Relaxed structures: P42/nmc HgI2(001) on R-3c AlF3(01-12)

5 cells of HgI2(001) on 4 of AlF3(01-12), with [2-10] along [2-1-10]; the film is strained by +1.5% and −2.6% in the plane and +0.9% along its normal. The learned potential PET-MAD placed the film on the substrate, for up to three pairs of terminations. DFT then relaxed up to 6 Å on each side of the interface, with the rest of the substrate held and the rest of the film rigid, and the same atoms of each slab alone.

The interface (48 Al, 144 F, 20 Hg and 40 I atoms), relaxed in r2SCAN+rVV10:
252
Lattice="9.5902 0 0 0 9.9938 0 0 0 60.48" pbc="T T F"
F 4.311 1.122 7.418
F 9.107 1.122 7.418
F 4.311 6.119 7.418
F 9.107 6.119 7.418
F 1.105 4.502 8.744
F 5.901 4.502 8.744
F 1.105 9.499 8.744
F 5.901 9.499 8.744
F 1.519 2.048 8.799
F 6.314 2.048 8.799
F 1.519 7.045 8.799
F 6.314 7.045 8.799
Al 0.034 0.986 8.999
Al 4.83 0.986 8.999
Al 0.034 5.983 8.999
Al 4.83 5.983 8.999
Al 2.393 3.463 9.348
Al 7.189 3.463 9.348
Al 2.393 8.46 9.348
Al 7.189 8.46 9.348
F 3.85 2.482 9.51
F 8.645 2.482 9.51
F 3.426 4.879 9.461
F 8.221 4.879 9.461
F 3.85 7.479 9.51
F 8.645 7.479 9.51
F 3.426 9.876 9.461
F 8.221 9.876 9.461
F 0.468 0.884 10.853
F 5.263 0.884 10.853
F 0.468 5.881 10.853
F 5.263 5.881 10.853
F 1.852 3.39 10.992
F 6.647 3.39 10.992
F 1.852 8.387 10.992
F 6.647 8.387 10.992
F 3.352 1.811 12.294
F 8.147 1.811 12.294
F 3.835 4.304 12.291
F 8.63 4.304 12.291
F 3.352 6.808 12.294
F 8.147 6.808 12.294
F 3.835 9.301 12.291
F 8.63 9.301 12.291
Al 0.007 0.793 12.613
Al 4.803 0.793 12.613
Al 0.007 5.79 12.613
Al 4.803 5.79 12.613
Al 2.402 3.288 12.692
Al 7.197 3.288 12.692
Al 2.402 8.285 12.692
Al 7.197 8.285 12.692
F 0.957 2.273 13.01
F 5.752 2.273 13.01
F 1.441 4.771 13.01
F 6.236 4.771 13.01
F 0.957 7.27 13.01
F 5.752 7.27 13.01
F 1.441 9.768 13.01
F 6.236 9.768 13.01
F 4.311 0.692 14.389
F 9.106 0.692 14.389
F 2.882 3.191 14.389
F 7.677 3.191 14.389
F 4.311 5.689 14.389
F 9.106 5.689 14.389
F 2.882 8.187 14.389
F 7.677 8.187 14.389
F 1.441 1.61 15.768
F 6.236 1.61 15.768
F 0.957 4.108 15.768
F 5.752 4.108 15.768
F 1.441 6.607 15.768
F 6.236 6.607 15.768
F 0.957 9.105 15.768
F 5.752 9.105 15.768
Al 0 0.593 16.118
Al 4.795 0.593 16.118
Al 2.398 3.092 16.118
Al 7.193 3.092 16.118
Al 0 5.59 16.118
Al 4.795 5.59 16.118
Al 2.398 8.088 16.118
Al 7.193 8.088 16.118
F 3.839 2.075 16.467
F 8.634 2.075 16.467
F 3.354 4.573 16.467
F 8.149 4.573 16.467
F 3.839 7.072 16.467
F 8.634 7.072 16.467
F 3.354 9.57 16.467
F 8.149 9.57 16.467
F 0.484 0.494 17.846
F 5.28 0.494 17.846
F 1.913 2.993 17.846
F 6.708 2.993 17.846
F 0.484 5.491 17.846
F 5.28 5.491 17.846
F 1.913 7.99 17.846
F 6.708 7.99 17.846
F 3.354 1.412 19.225
F 8.149 1.412 19.225
F 3.839 3.911 19.225
F 8.634 3.911 19.225
F 3.354 6.409 19.225
F 8.149 6.409 19.225
F 3.839 8.908 19.225
F 8.634 8.908 19.225
Al 0 0.395 19.575
Al 4.795 0.395 19.575
Al 2.398 2.894 19.575
Al 7.193 2.894 19.575
Al 0 5.392 19.575
Al 4.795 5.392 19.575
Al 2.398 7.891 19.575
Al 7.193 7.891 19.575
F 0.957 1.877 19.924
F 5.752 1.877 19.924
F 1.441 4.376 19.924
F 6.236 4.376 19.924
F 0.957 6.874 19.924
F 5.752 6.874 19.924
F 1.441 9.373 19.924
F 6.236 9.373 19.924
F 4.311 0.297 21.303
F 9.106 0.297 21.303
F 2.882 2.795 21.303
F 7.677 2.795 21.303
F 4.311 5.294 21.303
F 9.106 5.294 21.303
F 2.882 7.792 21.303
F 7.677 7.792 21.303
F 1.461 1.216 22.661
F 6.256 1.22 22.67
F 0.974 3.708 22.669
F 5.77 3.706 22.68
F 1.464 6.211 22.675
F 6.26 6.215 22.672
F 0.974 8.698 22.679
F 5.767 8.698 22.675
Al 0.019 0.197 22.995
Al 4.814 0.196 22.997
Al 0.017 5.194 22.999
Al 4.815 5.195 22.997
Al 2.411 2.693 23.063
Al 7.206 2.694 23.076
Al 2.411 7.688 23.078
Al 7.206 7.691 23.083
F 3.859 1.675 23.391
F 8.657 1.676 23.385
F 3.379 4.177 23.389
F 8.173 4.179 23.395
F 3.857 6.667 23.393
F 8.653 6.668 23.394
F 3.382 9.17 23.4
F 8.178 9.173 23.395
F 0.563 0.103 24.692
F 5.377 0.087 24.686
F 0.554 5.094 24.704
F 5.365 5.117 24.695
F 1.916 2.602 24.802
F 6.729 2.608 24.825
F 1.963 7.576 24.834
F 6.749 7.582 24.838
F 3.364 0.988 26.073
F 8.173 1.023 26.141
F 3.789 3.615 26.093
F 8.582 3.613 26.215
F 3.371 6.002 26.24
F 8.179 6.013 26.221
F 3.793 8.591 26.195
F 8.585 8.612 26.244
Al 0.026 0.037 26.341
Al 4.816 0.019 26.325
Al 4.824 5.014 26.339
Al 0.036 5.014 26.359
Al 2.408 2.494 26.599
Al 7.176 2.497 26.659
Al 2.382 7.509 26.674
Al 7.181 7.504 26.695
F 0.927 1.439 26.891
F 5.695 1.431 26.867
F 1.329 3.958 26.924
F 6.089 3.96 26.941
F 0.922 6.42 26.906
F 5.715 6.418 26.889
F 1.313 8.982 26.893
F 6.101 8.977 26.92
F 3.055 2.373 28.129
F 7.724 2.358 28.226
F 7.66 7.425 28.289
F 2.846 7.486 28.275
I 0.466 8.515 30.645
I 6.114 0.499 30.734
I 8.181 4.527 30.817
I 4.351 6.404 30.76
I 2.265 2.509 30.999
Hg 2.467 7.622 32.447
Hg 8.204 9.593 32.448
Hg 4.372 1.625 32.647
Hg 6.31 5.613 32.616
Hg 0.455 3.643 32.798
I 8.994 1.531 34.342
I 1.415 5.732 34.344
I 7.192 7.654 34.297
I 3.334 9.539 34.299
I 5.28 3.617 34.368
I 6.204 0.61 37.037
I 2.368 2.609 37.037
I 8.122 4.607 37.037
I 4.286 6.606 37.037
I 0.45 8.605 37.037
Hg 1.411 0.605 38.791
Hg 7.165 2.604 38.791
Hg 3.329 4.603 38.791
Hg 9.083 6.602 38.791
Hg 5.247 8.6 38.791
I 9.085 1.613 40.602
I 5.249 3.612 40.602
I 1.412 5.61 40.602
I 7.167 7.609 40.602
I 3.33 9.608 40.602
I 6.209 0.619 43.378
I 2.373 2.618 43.378
I 8.127 4.616 43.378
I 4.291 6.615 43.378
I 0.455 8.614 43.378
Hg 4.288 1.609 45.189
Hg 0.452 3.608 45.189
Hg 6.206 5.607 45.189
Hg 2.37 7.605 45.189
Hg 8.124 9.604 45.189
I 9.081 1.613 46.942
I 5.245 3.612 46.942
I 1.409 5.611 46.942
I 7.163 7.609 46.942
I 3.327 9.608 46.942
I 6.209 0.612 49.603
I 2.373 2.611 49.603
I 8.127 4.609 49.603
I 4.291 6.608 49.603
I 0.455 8.607 49.603
Hg 1.415 0.608 51.352
Hg 7.169 2.607 51.352
Hg 3.333 4.605 51.352
Hg 9.087 6.604 51.352
Hg 5.251 8.603 51.352
I 9.091 1.615 53.163
I 5.255 3.614 53.163
I 1.419 5.613 53.163
I 7.173 7.611 53.163
I 3.337 9.61 53.163

The strained slab of P42/nmc HgI2(001) alone (20 Hg and 40 I atoms), relaxed in r2SCAN+rVV10:
60
Lattice="9.5902 0 0 0 9.9938 0 0 0 35.84" pbc="T T F"
I 2.376 2.536 6.745
I 8.122 4.537 6.741
I 4.287 6.536 6.745
I 6.213 0.539 6.75
I 0.449 8.534 6.751
Hg 0.531 3.652 8.546
Hg 4.37 1.65 8.556
Hg 6.282 5.647 8.552
Hg 2.446 7.648 8.555
Hg 8.204 9.649 8.57
I 9.095 1.654 10.305
I 5.256 3.648 10.308
I 1.42 5.641 10.302
I 7.175 7.643 10.306
I 3.337 9.643 10.305
I 6.212 0.63 12.973
I 2.376 2.629 12.973
I 8.13 4.628 12.973
I 4.294 6.627 12.973
I 0.458 8.625 12.973
Hg 1.419 0.626 14.727
Hg 7.173 2.624 14.727
Hg 3.337 4.623 14.727
Hg 9.091 6.622 14.727
Hg 5.255 8.621 14.727
I 9.092 1.633 16.538
I 5.256 3.632 16.538
I 1.42 5.631 16.538
I 7.174 7.63 16.538
I 3.338 9.628 16.538
I 6.217 0.639 19.314
I 2.381 2.638 19.314
I 8.135 4.637 19.314
I 4.299 6.636 19.314
I 0.463 8.634 19.314
Hg 4.296 1.629 21.125
Hg 0.46 3.628 21.125
Hg 6.214 5.627 21.125
Hg 2.378 7.626 21.125
Hg 8.132 9.624 21.125
I 9.089 1.634 22.878
I 5.253 3.632 22.878
I 1.417 5.631 22.878
I 7.171 7.63 22.878
I 3.335 9.629 22.878
I 6.217 0.632 25.54
I 2.381 2.631 25.54
I 8.135 4.63 25.54
I 4.299 6.629 25.54
I 0.463 8.627 25.54
Hg 1.423 0.628 27.289
Hg 7.177 2.627 27.289
Hg 3.341 4.626 27.289
Hg 9.095 6.625 27.289
Hg 5.259 8.623 27.289
I 9.099 1.636 29.099
I 5.263 3.634 29.099
I 1.427 5.633 29.099
I 7.181 7.632 29.099
I 3.345 9.631 29.099
